Relaxed structures from a DFT study of Al(NMe2)3 adsorbed on α-quartz SiO2(0001) with 9.7 geminal silanols per nm²

They can include metastable forms and reference structures, such as a clean host or a free molecule. Learned potentials proposed many of the starting structures, and made any amorphous part.

A slab (AlC6H46N3O84Si35), relaxed in r2SCAN+rVV10 with the first 56 atoms held:
175
Lattice="12.8783 0 0 -6.4392 11.153 0 0 0 33" pbc="T T F"
O 4.898 0.035 5
H 0.004 0.703 5.009
O 0.299 1.628 5
H 8.283 2.296 5.009
O 8.578 3.221 5
H 3.683 3.89 5.009
O 3.978 4.815 5
H -0.916 5.483 5.009
O -0.621 6.408 5
H 7.363 7.076 5.009
O 7.658 8.001 5
H 2.764 8.669 5.009
O 3.058 9.595 5
H -1.836 10.263 5.009
H 6.634 0.006 5.192
H 2.035 1.599 5.192
H 10.314 3.192 5.192
H 5.714 4.786 5.192
H 1.115 6.379 5.192
H -3.485 7.972 5.192
H 4.794 9.565 5.192
O 7.541 0.274 5.441
O 2.942 1.867 5.441
O -1.658 3.46 5.441
O 6.621 5.053 5.441
O 2.022 6.647 5.441
O -2.578 8.24 5.441
O 5.701 9.833 5.441
Si 4.106 0.968 6.098
Si -0.493 2.562 6.098
Si 7.786 4.155 6.098
Si 3.187 5.748 6.098
Si -1.413 7.341 6.098
Si 6.866 8.935 6.098
Si 2.267 10.528 6.098
O 9.677 0.513 6.697
O 5.077 2.107 6.697
O 0.478 3.7 6.697
O 8.757 5.293 6.697
O 4.157 6.887 6.697
O -0.442 8.48 6.697
O -5.042 10.073 6.697
O -0.869 1.538 7.291
O 7.41 3.131 7.291
O 2.81 4.724 7.291
O -1.789 6.317 7.291
O 6.49 7.911 7.291
O 1.891 9.504 7.291
O -2.709 11.097 7.291
Si 10.744 0.739 7.89
Si 6.144 2.333 7.89
Si 1.545 3.926 7.89
Si -3.054 5.519 7.89
Si 5.224 7.113 7.89
Si 0.625 8.706 7.89
Si -3.974 10.299 7.89
O 6.625 0.919 8.495
O 2.012 2.501 8.48
O 10.269 4.095 8.499
O 5.7 5.692 8.48
O 1.097 7.294 8.504
O -3.484 8.881 8.47
O 4.765 10.461 8.46
O 10.069 1.567 9.103
O 5.462 3.169 9.094
O 0.894 4.769 9.107
O 9.144 6.355 9.09
O 4.549 7.943 9.101
O -0.057 9.546 9.092
O -4.657 11.129 9.092
Si 1.736 1.47 9.691
Si 10.012 3.059 9.713
Si 5.437 4.665 9.699
Si 0.865 6.261 9.727
Si -3.767 7.852 9.682
Si 4.509 9.444 9.688
Si -0.084 11.035 9.703
O 7.656 8.076 10.337
O 4.904 0.103 10.381
O 0.281 1.674 10.359
O 8.568 3.228 10.421
O 4 4.887 10.396
O -0.586 6.446 10.422
O 3.06 9.645 10.374
O 7.492 0.104 10.833
O 2.875 1.709 10.816
O -1.711 3.308 10.817
O 6.591 4.89 10.805
O 2.024 6.516 10.83
O -2.617 8.078 10.795
O 5.665 9.722 10.778
Si 6.965 9.04 11.439
Si 4.173 1.033 11.478
Si -0.414 2.619 11.471
Si 7.858 4.2 11.508
Si 3.328 5.845 11.517
Si -1.336 7.399 11.492
Si 2.353 10.571 11.495
O -4.82 10.14 11.9
O 9.86 0.509 12.01
O 5.22 2.158 11.993
O 0.675 3.701 11.965
O 8.951 5.271 11.993
O -0.278 8.508 11.995
O 4.411 6.897 12.06
O 3.749 0.211 12.806
O -0.857 1.801 12.792
O 7.365 3.393 12.833
O 2.826 4.986 12.798
O -1.818 6.607 12.815
O 6.543 8.259 12.769
O 1.906 9.723 12.8
Si -3.966 10.456 13.241
Si 10.783 0.883 13.289
Si 6.194 2.382 13.259
Si 1.589 4.059 13.25
Si -3.073 5.701 13.304
Si 5.391 7.251 13.343
Si 0.648 8.829 13.283
O 6.969 1.114 13.87
O 2.376 2.806 13.936
O -2.294 4.473 14.032
O 1.361 7.569 13.999
O -3.265 9.198 13.973
O 5.092 10.806 14.019
H 6.554 0.255 14.111
H 1.954 1.942 14.14
O 6.129 6.084 14.099
H -3.691 8.329 14.135
H 0.572 0.013 14.207
O 1.528 0.213 14.221
H 4.173 2.959 14.182
H 10.184 3.598 14.194
H 7.83 6.397 14.187
H 0.951 6.7 14.167
H 3.468 8.04 14.201
H 4.737 9.896 14.153
H 8.912 1.596 14.287
O 9.863 1.796 14.29
H -0.308 4.726 14.259
O 0.651 4.899 14.295
O 8.818 6.579 14.252
O 4.417 8.211 14.299
H -1.22 9.555 14.287
O -0.263 9.736 14.306
O 5.138 2.996 14.426
H 3.275 5.114 15.269
H 5.536 5.58 15.457
H 4.076 0.811 15.565
H 8.039 4.806 15.945
H 9.17 3.459 16.078
C 3.636 5.499 16.22
H 3.482 6.58 16.237
Al 5.459 3.293 16.264
N 5.078 5.191 16.351
C 8.292 3.926 16.54
H 2.647 0.924 16.592
C 3.743 1.007 16.588
N 7.184 3.002 16.619
H 8.365 1.239 16.668
N 4.187 2.306 17.041
H 3.07 5.032 17.026
H 4.131 0.189 17.218
C 7.58 1.752 17.243
H 6.727 1.074 17.325
H 5.545 7.004 17.329
H 8.62 4.272 17.535
C 5.656 5.93 17.494
H 6.711 5.69 17.598
H 7.978 1.911 18.257
C 3.749 2.566 18.394
H 5.138 5.66 18.415
H 2.651 2.577 18.472
H 4.111 3.536 18.747
H 4.114 1.808 19.106

A slab (AlC6H46N3O84Si35), relaxed in r2SCAN+rVV10 with the first 56 atoms held:
175
Lattice="12.8783 0 0 -6.4392 11.153 0 0 0 33" pbc="T T F"
O 4.898 0.035 5
H 0.004 0.703 5.009
O 0.299 1.628 5
H 8.283 2.296 5.009
O 8.578 3.221 5
H 3.683 3.89 5.009
O 3.978 4.815 5
H -0.916 5.483 5.009
O -0.621 6.408 5
H 7.363 7.076 5.009
O 7.658 8.001 5
H 2.764 8.669 5.009
O 3.058 9.595 5
H -1.836 10.263 5.009
H 6.634 0.006 5.192
H 2.035 1.599 5.192
H 10.314 3.192 5.192
H 5.714 4.786 5.192
H 1.115 6.379 5.192
H -3.485 7.972 5.192
H 4.794 9.565 5.192
O 7.541 0.274 5.441
O 2.942 1.867 5.441
O -1.658 3.46 5.441
O 6.621 5.053 5.441
O 2.022 6.647 5.441
O -2.578 8.24 5.441
O 5.701 9.833 5.441
Si 4.106 0.968 6.098
Si -0.493 2.562 6.098
Si 7.786 4.155 6.098
Si 3.187 5.748 6.098
Si -1.413 7.341 6.098
Si 6.866 8.935 6.098
Si 2.267 10.528 6.098
O 9.677 0.513 6.697
O 5.077 2.107 6.697
O 0.478 3.7 6.697
O 8.757 5.293 6.697
O 4.157 6.887 6.697
O -0.442 8.48 6.697
O -5.042 10.073 6.697
O -0.869 1.538 7.291
O 7.41 3.131 7.291
O 2.81 4.724 7.291
O -1.789 6.317 7.291
O 6.49 7.911 7.291
O 1.891 9.504 7.291
O -2.709 11.097 7.291
Si 10.744 0.739 7.89
Si 6.144 2.333 7.89
Si 1.545 3.926 7.89
Si -3.054 5.519 7.89
Si 5.224 7.113 7.89
Si 0.625 8.706 7.89
Si -3.974 10.299 7.89
O 6.617 0.914 8.486
O 2.016 2.505 8.483
O 10.295 4.099 8.488
O 5.695 5.693 8.485
O 1.101 7.286 8.484
O -3.503 8.88 8.487
O 4.777 10.471 8.483
O 10.067 1.571 9.096
O 5.463 3.168 9.094
O 0.869 4.761 9.096
O 9.144 6.355 9.094
O 4.546 7.947 9.096
O -0.052 9.541 9.096
O -4.653 11.135 9.095
Si 1.748 1.476 9.699
Si 10.024 3.065 9.699
Si 5.426 4.662 9.7
Si 0.83 6.256 9.698
Si -3.772 7.848 9.701
Si 4.506 9.442 9.698
Si -0.09 11.035 9.701
O 4.898 0.091 10.379
O 0.298 1.688 10.38
O 8.566 3.26 10.367
O 3.977 4.871 10.382
O -0.623 6.465 10.37
O 7.656 8.057 10.381
O 3.055 9.649 10.376
O 7.492 0.119 10.819
O 2.894 1.716 10.814
O -1.715 3.301 10.822
O 6.573 4.897 10.815
O 1.971 6.493 10.819
O -2.628 8.085 10.819
O 5.65 9.682 10.816
Si 4.191 1.037 11.484
Si -0.413 2.627 11.488
Si 7.87 4.209 11.476
Si 3.268 5.813 11.49
Si -1.329 7.403 11.483
Si 6.947 9.005 11.485
Si 2.35 10.59 11.487
O 9.861 0.53 11.992
O 5.26 2.133 11.987
O 0.649 3.728 11.996
O 8.957 5.292 11.963
O 4.336 6.91 11.995
O -0.26 8.496 11.991
O -4.864 10.105 11.985
O 3.738 0.215 12.8
O -0.86 1.797 12.802
O 7.42 3.394 12.798
O 2.814 4.986 12.802
O -1.776 6.565 12.79
O 6.494 8.182 12.801
O 1.899 9.762 12.8
Si 10.769 0.891 13.288
Si 6.168 2.49 13.283
Si 1.562 4.083 13.289
Si -3.034 5.667 13.267
Si 5.247 7.273 13.287
Si 0.647 8.86 13.286
Si -3.943 10.448 13.276
O 6.904 1.24 13.998
O 2.302 2.829 13.996
O -2.311 4.431 14.019
O 5.994 6.024 13.996
O 1.385 7.615 14.008
O -3.193 9.183 13.95
O 5.067 10.797 14.007
H -3.609 8.311 14.117
H 6.494 0.371 14.181
H 1.895 1.962 14.188
H 10.165 3.557 14.191
H 5.587 5.153 14.184
H 7.942 6.387 14.227
O 8.896 6.586 14.232
H 0.973 6.75 14.208
H 4.658 9.928 14.193
O 1.58 0.175 14.306
H 8.888 1.595 14.283
O 9.841 1.793 14.289
H 4.291 3.197 14.283
O 5.245 3.394 14.287
H -0.309 4.795 14.306
O 0.646 4.983 14.302
H 3.37 7.969 14.296
O 4.323 8.166 14.299
H -1.23 9.558 14.294
O -0.278 9.768 14.284
H -5.812 11.127 14.311
H -1.399 7.195 15.597
H -4.095 8.508 16.232
H -2.684 6.489 16.589
C -1.645 6.822 16.607
H 7.386 7.521 16.696
H 0.278 8.664 16.694
H -1.01 5.939 16.781
H 7.293 9.288 16.779
C 7.961 8.428 16.942
N -1.436 7.836 17.613
C -0.051 8.263 17.663
H 0.622 7.428 17.915
N -4.411 8.396 18.296
H 0.088 9.045 18.411
Al -2.686 8.445 18.724
H 6.774 7.436 19.117
H 6.733 9.202 19.207
C 7.399 8.328 19.27
H 7.8 8.284 20.284
N -2.203 9.117 20.297
H -3.818 10.454 20.413
H -0.495 7.913 20.511
C -1.026 8.711 21.034
C -2.942 10.151 20.99
H -0.323 9.546 21.178
H -2.325 11.046 21.154
H -1.288 8.335 22.034
H -3.29 9.813 21.978

A slab (AlC6H46N3O84Si35), relaxed in r2SCAN+rVV10 with the first 56 atoms held:
175
Lattice="12.8783 0 0 -6.4392 11.153 0 0 0 33" pbc="T T F"
O 4.898 0.035 5
H 0.004 0.703 5.009
O 0.299 1.628 5
H 8.283 2.296 5.009
O 8.578 3.221 5
H 3.683 3.89 5.009
O 3.978 4.815 5
H -0.916 5.483 5.009
O -0.621 6.408 5
H 7.363 7.076 5.009
O 7.658 8.001 5
H 2.764 8.669 5.009
O 3.058 9.595 5
H -1.836 10.263 5.009
H 6.634 0.006 5.192
H 2.035 1.599 5.192
H 10.314 3.192 5.192
H 5.714 4.786 5.192
H 1.115 6.379 5.192
H -3.485 7.972 5.192
H 4.794 9.565 5.192
O 7.541 0.274 5.441
O 2.942 1.867 5.441
O -1.658 3.46 5.441
O 6.621 5.053 5.441
O 2.022 6.647 5.441
O -2.578 8.24 5.441
O 5.701 9.833 5.441
Si 4.106 0.968 6.098
Si -0.493 2.562 6.098
Si 7.786 4.155 6.098
Si 3.187 5.748 6.098
Si -1.413 7.341 6.098
Si 6.866 8.935 6.098
Si 2.267 10.528 6.098
O 9.677 0.513 6.697
O 5.077 2.107 6.697
O 0.478 3.7 6.697
O 8.757 5.293 6.697
O 4.157 6.887 6.697
O -0.442 8.48 6.697
O -5.042 10.073 6.697
O -0.869 1.538 7.291
O 7.41 3.131 7.291
O 2.81 4.724 7.291
O -1.789 6.317 7.291
O 6.49 7.911 7.291
O 1.891 9.504 7.291
O -2.709 11.097 7.291
Si 10.744 0.739 7.89
Si 6.144 2.333 7.89
Si 1.545 3.926 7.89
Si -3.054 5.519 7.89
Si 5.224 7.113 7.89
Si 0.625 8.706 7.89
Si -3.974 10.299 7.89
O 6.619 0.92 8.501
O 2 2.497 8.477
O 10.3 4.097 8.471
O 5.69 5.703 8.512
O 1.127 7.285 8.46
O -3.478 8.876 8.462
O 4.778 10.487 8.525
O 10.047 1.585 9.086
O 5.468 3.187 9.096
O 0.865 4.759 9.091
O 9.139 6.344 9.093
O 4.536 7.954 9.089
O -0.047 9.536 9.095
O -4.661 11.118 9.098
Si 1.722 1.463 9.685
Si 10.021 3.079 9.693
Si 5.43 4.673 9.732
Si 0.811 6.262 9.669
Si -3.785 7.847 9.669
Si 4.49 9.437 9.722
Si -0.097 11.026 9.702
O 4.864 0.06 10.329
O -0.66 6.507 10.274
O 7.616 8.074 10.27
O 0.266 1.647 10.36
O 8.593 3.335 10.401
O 3.99 4.904 10.443
O 3.032 9.638 10.388
O 7.466 0.103 10.845
O 2.866 1.708 10.8
O -1.706 3.311 10.8
O 1.92 6.484 10.825
O -2.691 8.069 10.833
O 6.57 4.912 10.858
O 5.612 9.629 10.877
Si 4.161 0.999 11.437
Si -1.355 7.396 11.435
Si -0.431 2.6 11.466
Si 7.89 4.261 11.529
Si 3.211 5.829 11.522
Si 6.935 8.912 11.467
Si 2.316 10.549 11.52
O 5.254 2.086 11.91
O -0.322 8.536 11.918
O 9.826 0.481 12.048
O 0.665 3.676 11.954
O -4.889 9.991 12.031
O 8.905 5.348 12.12
O 4.211 6.958 12.085
O -1.702 6.495 12.717
O 6.53 7.932 12.688
O 3.709 0.186 12.752
O -0.892 1.799 12.788
O 7.401 3.364 12.796
O 2.742 4.996 12.831
O 1.837 9.706 12.811
Si 6.113 2.493 13.213
Si 10.762 0.872 13.316
Si 1.513 4.041 13.28
Si 5.131 7.421 13.324
Si 0.53 8.863 13.261
Si -3.944 10.403 13.283
Si -3.02 5.79 13.386
O 2.319 2.818 13.986
H 5.372 5.057 13.981
H 6.355 0.362 14.129
O 6.71 1.283 14.091
H 1.947 1.922 14.14
H 4.178 3.268 14.065
O 5.127 3.511 14.07
O -2.329 4.493 14.117
H 0.64 6.706 14.083
O 1.07 7.577 14.061
H -3.466 8.207 14.148
O -3.197 9.215 14.059
O 5.082 10.826 14.07
H 0.601 0.056 14.194
H 10.153 3.606 14.18
O 5.573 6.024 14.238
H -1.347 9.63 14.21
O -0.391 9.85 14.197
H 4.747 9.868 14.206
O 1.565 0.202 14.257
H 8.881 1.627 14.266
O 9.834 1.803 14.305
H -0.425 4.661 14.253
O 0.536 4.843 14.31
O -3.755 6.798 14.362
O 4.523 8.391 14.396
H 6.687 8.97 15.131
H 3.077 5.846 15.214
H 8.075 7.031 15.419
H 8.139 4.51 15.793
H 7.297 2.959 15.905
H 4.236 7.73 15.865
Al 5.902 6.113 16.031
C 7.178 8.769 16.077
H -4.743 9.287 16.108
N 7.399 7.308 16.232
C 3.036 6.143 16.26
C 7.513 3.89 16.445
H 2.142 6.753 16.392
N 4.246 6.947 16.586
N 6.292 4.581 16.832
H 2.983 5.259 16.893
H 6.541 9.145 16.88
H 5.072 2.853 16.996
H 8.12 3.62 17.323
H -3.759 7.639 17.403
C 8.188 7.072 17.467
C 5.423 3.711 17.59
H 8.414 6.016 17.572
H 4.544 4.246 17.955
C 4.176 7.485 17.956
H 3.264 8.071 18.086
H 5.036 8.124 18.152
H 7.625 7.404 18.341
H 5.943 3.306 18.47
H 4.176 6.665 18.676

A slab (AlC6H46N3O84Si35), relaxed in r2SCAN+rVV10 with the first 56 atoms held:
175
Lattice="12.8783 0 0 -6.4392 11.153 0 0 0 33" pbc="T T F"
O 4.898 0.035 5
H 0.004 0.703 5.009
O 0.299 1.628 5
H 8.283 2.296 5.009
O 8.578 3.221 5
H 3.683 3.89 5.009
O 3.978 4.815 5
H -0.916 5.483 5.009
O -0.621 6.408 5
H 7.363 7.076 5.009
O 7.658 8.001 5
H 2.764 8.669 5.009
O 3.058 9.595 5
H -1.836 10.263 5.009
H 6.634 0.006 5.192
H 2.035 1.599 5.192
H 10.314 3.192 5.192
H 5.714 4.786 5.192
H 1.115 6.379 5.192
H -3.485 7.972 5.192
H 4.794 9.565 5.192
O 7.541 0.274 5.441
O 2.942 1.867 5.441
O -1.658 3.46 5.441
O 6.621 5.053 5.441
O 2.022 6.647 5.441
O -2.578 8.24 5.441
O 5.701 9.833 5.441
Si 4.106 0.968 6.098
Si -0.493 2.562 6.098
Si 7.786 4.155 6.098
Si 3.187 5.748 6.098
Si -1.413 7.341 6.098
Si 6.866 8.935 6.098
Si 2.267 10.528 6.098
O 9.677 0.513 6.697
O 5.077 2.107 6.697
O 0.478 3.7 6.697
O 8.757 5.293 6.697
O 4.157 6.887 6.697
O -0.442 8.48 6.697
O -5.042 10.073 6.697
O -0.869 1.538 7.291
O 7.41 3.131 7.291
O 2.81 4.724 7.291
O -1.789 6.317 7.291
O 6.49 7.911 7.291
O 1.891 9.504 7.291
O -2.709 11.097 7.291
Si 10.744 0.739 7.89
Si 6.144 2.333 7.89
Si 1.545 3.926 7.89
Si -3.054 5.519 7.89
Si 5.224 7.113 7.89
Si 0.625 8.706 7.89
Si -3.974 10.299 7.89
O 6.584 0.909 8.503
O 2.014 2.502 8.477
O 10.3 4.108 8.504
O 5.72 5.697 8.472
O 1.089 7.275 8.458
O -3.493 8.885 8.495
O 4.77 10.466 8.479
O 10.097 1.583 9.108
O 5.461 3.172 9.088
O 0.874 4.757 9.102
O 9.145 6.359 9.093
O 4.535 7.941 9.09
O -0.051 9.533 9.102
O -4.658 11.134 9.094
Si 1.753 1.478 9.698
Si 10.074 3.075 9.729
Si 5.433 4.667 9.683
Si 0.832 6.259 9.686
Si -3.763 7.848 9.702
Si 4.488 9.434 9.688
Si -0.112 11.024 9.715
O 3.981 4.903 10.34
O 4.881 0.033 10.424
O 0.322 1.693 10.406
O 8.622 3.259 10.421
O -0.62 6.463 10.366
O 7.659 8.061 10.374
O 3.033 9.643 10.355
O 7.48 0.121 10.822
O 2.916 1.712 10.794
O -1.643 3.333 10.83
O 6.582 4.882 10.799
O 1.984 6.539 10.78
O -2.628 8.073 10.835
O 5.626 9.665 10.815
Si 3.287 5.863 11.444
Si 4.171 1.013 11.504
Si -0.347 2.656 11.53
Si 7.867 4.207 11.492
Si -1.323 7.386 11.489
Si 6.925 8.987 11.47
Si 2.344 10.591 11.469
O 4.371 6.97 11.912
O 9.87 0.525 11.953
O 5.274 2.07 11.998
O 8.917 5.324 11.993
O -0.253 8.476 12.006
O -4.907 10.115 11.977
O 0.749 3.693 12.075
O 3.655 0.213 12.828
O -0.862 1.803 12.808
O 7.389 3.401 12.811
O 2.871 5.079 12.772
O -1.768 6.539 12.794
O 6.514 8.169 12.805
O 1.905 9.774 12.794
Si 10.777 0.876 13.249
Si 5.241 7.263 13.248
Si 6.127 2.509 13.304
Si -3.028 5.647 13.275
Si 0.674 8.845 13.285
Si -3.965 10.366 13.256
Si 1.739 4.05 13.351
O -3.171 9.136 13.925
O 5.12 10.759 13.904
O -2.328 4.381 13.988
O 5.944 5.996 13.961
O 1.421 7.616 14.015
O 6.881 1.284 14.066
O 2.518 2.884 14.064
H 4.14 3.227 14.14
H 5.515 5.128 14.124
H 1.072 6.703 14.149
H 4.703 9.895 14.113
H -5.992 11.012 14.099
H 6.501 0.392 14.187
H 8.86 1.52 14.238
O 5.138 3.389 14.248
H 10.129 3.519 14.16
H -3.574 8.272 14.169
O 9.818 1.699 14.286
H -0.164 4.799 14.296
O 0.78 5.014 14.312
H 7.992 6.382 14.287
O 8.948 6.566 14.293
H 3.366 7.974 14.258
O 4.322 8.171 14.257
H -1.205 9.52 14.266
O -0.261 9.751 14.286
O -5.039 11.004 14.395
H 4.262 0.243 15.274
H 2.746 2.067 15.424
H 7.256 8.628 15.601
H -1.302 2.612 15.806
H 0.429 2.961 15.808
C 4.219 0.828 16.19
H 5.01 1.579 16.16
Al 1.406 0.238 16.256
N 2.897 1.483 16.302
C -0.377 2.503 16.385
H -4.449 7.766 16.607
C 7.668 8.559 16.613
N -0.084 1.118 16.677
H 10.779 0.469 16.762
H 4.376 0.157 17.034
N -4.658 9.827 17.037
H -0.511 3.097 17.305
H 3.674 3.186 17.285
H 6.85 8.219 17.269
C 11.698 0.469 17.367
C 2.899 2.431 17.439
H 1.93 2.917 17.517
H 5.511 10.584 17.598
H 11.461 0.974 18.316
H 3.104 1.897 18.367
H -3.301 9.021 18.445
C -4.129 9.743 18.379
H -3.745 10.711 18.714
H -4.889 9.428 19.112

A slab (AlC6H46N3O84Si35), relaxed in r2SCAN+rVV10 with the first 56 atoms held:
175
Lattice="12.8783 0 0 -6.4392 11.153 0 0 0 33" pbc="T T F"
O 4.898 0.035 5
H 0.004 0.703 5.009
O 0.299 1.628 5
H 8.283 2.296 5.009
O 8.578 3.221 5
H 3.683 3.89 5.009
O 3.978 4.815 5
H -0.916 5.483 5.009
O -0.621 6.408 5
H 7.363 7.076 5.009
O 7.658 8.001 5
H 2.764 8.669 5.009
O 3.058 9.595 5
H -1.836 10.263 5.009
H 6.634 0.006 5.192
H 2.035 1.599 5.192
H 10.314 3.192 5.192
H 5.714 4.786 5.192
H 1.115 6.379 5.192
H -3.485 7.972 5.192
H 4.794 9.565 5.192
O 7.541 0.274 5.441
O 2.942 1.867 5.441
O -1.658 3.46 5.441
O 6.621 5.053 5.441
O 2.022 6.647 5.441
O -2.578 8.24 5.441
O 5.701 9.833 5.441
Si 4.106 0.968 6.098
Si -0.493 2.562 6.098
Si 7.786 4.155 6.098
Si 3.187 5.748 6.098
Si -1.413 7.341 6.098
Si 6.866 8.935 6.098
Si 2.267 10.528 6.098
O 9.677 0.513 6.697
O 5.077 2.107 6.697
O 0.478 3.7 6.697
O 8.757 5.293 6.697
O 4.157 6.887 6.697
O -0.442 8.48 6.697
O -5.042 10.073 6.697
O -0.869 1.538 7.291
O 7.41 3.131 7.291
O 2.81 4.724 7.291
O -1.789 6.317 7.291
O 6.49 7.911 7.291
O 1.891 9.504 7.291
O -2.709 11.097 7.291
Si 10.744 0.739 7.89
Si 6.144 2.333 7.89
Si 1.545 3.926 7.89
Si -3.054 5.519 7.89
Si 5.224 7.113 7.89
Si 0.625 8.706 7.89
Si -3.974 10.299 7.89
O 6.607 0.91 8.474
O 2.029 2.505 8.475
O 10.34 4.108 8.479
O 5.715 5.707 8.518
O 1.095 7.298 8.516
O -3.506 8.872 8.467
O 4.734 10.456 8.47
O 10.072 1.572 9.091
O 5.472 3.172 9.097
O 0.879 4.765 9.102
O 9.142 6.346 9.099
O 4.531 7.937 9.092
O -0.08 9.553 9.084
O -4.645 11.137 9.096
Si 1.756 1.482 9.695
Si 10.034 3.068 9.674
Si 5.429 4.66 9.722
Si 0.85 6.254 9.729
Si -3.776 7.849 9.685
Si 4.471 9.429 9.687
Si -0.115 11.046 9.695
O 0.29 1.707 10.339
O 8.557 3.288 10.275
O 4.906 0.157 10.419
O 3.98 4.875 10.389
O -0.607 6.446 10.413
O 7.65 8.066 10.36
O 3.019 9.59 10.386
O 7.488 0.126 10.791
O 2.871 1.731 10.835
O 1.999 6.488 10.842
O -2.62 8.095 10.786
O 5.63 9.712 10.773
O -1.757 3.263 10.857
O 6.556 4.845 10.878
Si 6.936 9.044 11.435
Si 4.173 1.083 11.534
Si -0.423 2.6 11.476
Si 7.877 4.139 11.461
Si 3.289 5.792 11.535
Si -1.339 7.413 11.483
Si 2.313 10.562 11.466
O 9.861 0.496 11.912
O -4.879 10.169 11.896
O 0.579 3.726 12.023
O 8.955 5.199 12.016
O -0.26 8.505 11.984
O 5.17 2.215 12.087
O 4.371 6.86 12.067
O 7.521 3.141 12.699
O 3.703 0.21 12.813
O -0.842 1.686 12.758
O 2.794 4.91 12.792
O -1.849 6.623 12.799
O 6.485 8.293 12.778
O 1.834 9.835 12.829
Si 10.69 0.925 13.221
Si -3.992 10.44 13.227
Si 1.517 4.073 13.308
Si -3.093 5.721 13.305
Si 5.327 7.282 13.332
Si 0.657 8.808 13.288
Si 6.084 2.639 13.36
H 8.901 2.236 13.518
O 1.534 7.581 13.885
O -3.289 9.152 13.897
O 9.698 1.978 14.031
H 1.702 1.907 14.146
O 2.071 2.805 14.112
H 5.689 4.851 14.138
O 6.1 6.123 14.082
H 1.127 6.714 14.113
H -3.732 8.295 14.079
H 10.259 3.63 14.155
O -2.324 4.56 14.153
H 7.781 6.419 14.152
O 8.769 6.595 14.226
H 3.398 8.009 14.187
H 4.514 9.95 14.17
O 1.503 0.126 14.278
O 6.476 1.406 14.319
O 5.436 3.799 14.253
H -0.323 4.94 14.266
O 0.638 5.087 14.263
O 4.341 8.253 14.255
H -1.241 9.488 14.26
O 4.686 10.923 14.258
H -5.883 11.085 14.261
O -0.29 9.438 14.445
H 8.839 0.522 15.31
H 8.274 3.76 15.427
H 4.056 0.268 15.479
H 5.95 3.428 15.866
Al 6.649 1.229 16.015
H 1.188 9.672 16.07
N 8.46 0.46 16.259
H 7.434 5.065 16.268
C 7.782 4.035 16.359
H 2.948 9.712 16.406
H -2.358 9.995 16.525
C -2.258 11.089 16.511
N 6.633 3.129 16.607
C 1.981 10.169 16.625
H 9.645 2.152 16.695
N 5.462 0.376 17.025
H 3.344 0.355 17.09
H 10.379 0.605 17.14
C 9.445 1.169 17.11
H 8.496 3.964 17.178
H 1.769 10.085 17.689
C 6.02 3.41 17.921
H 5.12 2.811 18.03
H 5.773 4.471 17.999
H 9.05 1.263 18.123
C 5.655 0.01 18.404
H -0.788 10.071 18.553
H 6.72 3.152 18.718
H 6.61 0.387 18.788
H 4.866 0.421 19.056
